Relaxed structures: ZrS2 on HfNBr

In the stack, the two sheets are strained by up to about 3% to share a cell.

The stack (Br14Hf14N14S14Zr7), relaxed in r2SCAN+rVV10:
63
Lattice="9.6329 0 0 4.8164 8.3423 0 0 0 26.8234" pbc="T T F"
Br 2.065 0.397 7.019
Br 8.257 1.59 7.019
Br 4.816 2.781 7.019
Br 11.009 3.973 7.019
Br 7.569 5.164 7.018
Br 4.128 6.356 7.019
Br 10.321 7.548 7.018
Hf 0 0 8.983
Hf 6.192 1.192 8.983
Hf 2.752 2.384 8.983
Hf 8.945 3.575 8.983
Hf 5.505 4.767 8.983
Hf 11.697 5.959 8.983
Hf 8.257 7.151 8.983
N 4.128 0.795 9.404
N 10.321 1.986 9.404
N 6.881 3.177 9.404
N 3.441 4.37 9.404
N 9.633 5.561 9.404
N 6.193 6.753 9.404
N 12.385 7.945 9.404
N -0.001 0 11.121
N 6.191 1.191 11.122
N 2.753 2.385 11.122
N 8.944 3.575 11.122
N 5.506 4.766 11.121
N 11.697 5.958 11.122
N 8.258 7.151 11.122
Hf 4.128 0.795 11.543
Hf 10.321 1.987 11.543
Hf 6.88 3.177 11.543
Hf 3.441 4.37 11.543
Hf 9.633 5.562 11.544
Hf 6.193 6.753 11.541
Hf 12.385 7.945 11.542
Br 2.061 0.403 13.5
Br 8.252 1.585 13.508
Br 4.818 2.782 13.516
Br 11.007 3.973 13.513
Br 7.574 5.167 13.508
Br 4.132 6.351 13.499
Br 10.32 7.547 13.513
S 5.816 0.967 16.917
S 9.259 2.158 16.925
S 3.062 3.348 16.918
S 6.498 4.537 16.921
S 9.942 5.731 16.916
S 13.381 6.926 16.931
S 7.192 8.111 16.931
Zr 0.31 0.171 18.384
Zr 3.751 1.363 18.38
Zr 7.19 2.554 18.38
Zr 10.632 3.747 18.381
Zr 4.438 4.935 18.381
Zr 7.879 6.127 18.383
Zr 11.318 7.321 18.382
S 7.875 0.57 19.842
S 1.687 1.759 19.841
S 5.128 2.95 19.842
S 8.568 4.141 19.842
S 12.006 5.334 19.842
S 5.815 6.524 19.842
S 9.256 7.719 19.842
